Relaxed point defects in ScMo2O6 (P42/mnm)

Each is one defect in a periodic cell, named by the atoms that it adds and removes. Nearby atoms may have rearranged, and its site needn't be the most stable one. Unless it was free, the lattice is the bulk crystal's, which may come from another functional.

One O vacancy (Mo16O47Sc8, net moment 26 μB), relaxed in r2SCAN:
71
Lattice="-9.3931 0 0 4.6965 4.6965 9.3805 0 18.7861 18.7611" pbc="T T T"
O -5.751 0.974 1.692
O -0.871 0.982 1.702
Sc -2.356 2.36 4.697
O -3.852 3.785 4.692
O 0.876 3.766 4.675
Sc -6.907 2.486 4.86
O -1.394 3.307 6.33
Mo -4.678 4.715 6.277
Mo 0.004 4.686 6.27
O -8.003 6.084 6.316
O -3.309 6.084 6.324
O -6.062 3.331 6.406
O -0.937 5.66 7.744
Mo -2.325 7.068 7.715
O -5.645 5.669 7.757
Mo -7.049 7.038 7.813
O -3.194 6.199 9.311
O -1.438 7.955 9.307
Sc -4.66 4.733 9.382
O 1.474 6.153 9.397
O -6.167 7.915 9.399
Sc -4.704 9.391 9.38
Mo -2.24 7.153 10.8
Mo 2.333 7.065 10.973
O 0.908 8.403 11
O -5.664 10.34 11.025
O -0.99 10.301 11
O -3.722 8.338 11.073
O 3.276 8.037 12.425
O 1.355 10.748 12.444
O -3.32 10.783 12.418
O -1.466 7.927 12.454
Mo -4.706 9.381 12.516
Mo -0.028 9.365 12.481
O -3.728 13.322 13.973
O -0.911 10.237 14.072
O -5.57 10.279 14.067
Sc -2.336 11.734 14.078
Sc 2.265 11.658 14.09
O -8.507 13.216 14.067
O -6.068 12.719 15.627
Mo -4.661 14.125 15.615
O -1.39 12.695 15.71
Mo -0.01 14.094 15.65
O -8.006 15.48 15.697
O -3.269 15.517 15.709
O -3.738 13.137 17.101
O 0.964 13.153 17.125
O -5.649 15.048 17.101
O -0.957 15.049 17.15
Mo -7.052 16.433 17.194
Mo -2.341 16.446 17.234
Sc -4.668 14.118 18.723
O -3.246 15.54 18.757
O 1.457 15.564 18.778
O -6.174 17.316 18.78
O -1.458 17.328 18.807
Sc -4.699 18.779 18.76
Mo -2.4 16.386 20.31
Mo 2.369 16.422 20.354
O -3.749 17.819 20.406
O 0.982 17.916 20.463
O 3.34 17.366 21.805
O -3.306 20.163 21.799
O -1.459 17.327 21.865
Mo -0.192 18.594 21.873
Mo -4.709 18.777 21.897
O 3.766 19.662 23.436
O -0.768 19.755 23.354
O -3.724 22.534 26.519
O 0.959 22.525 26.531
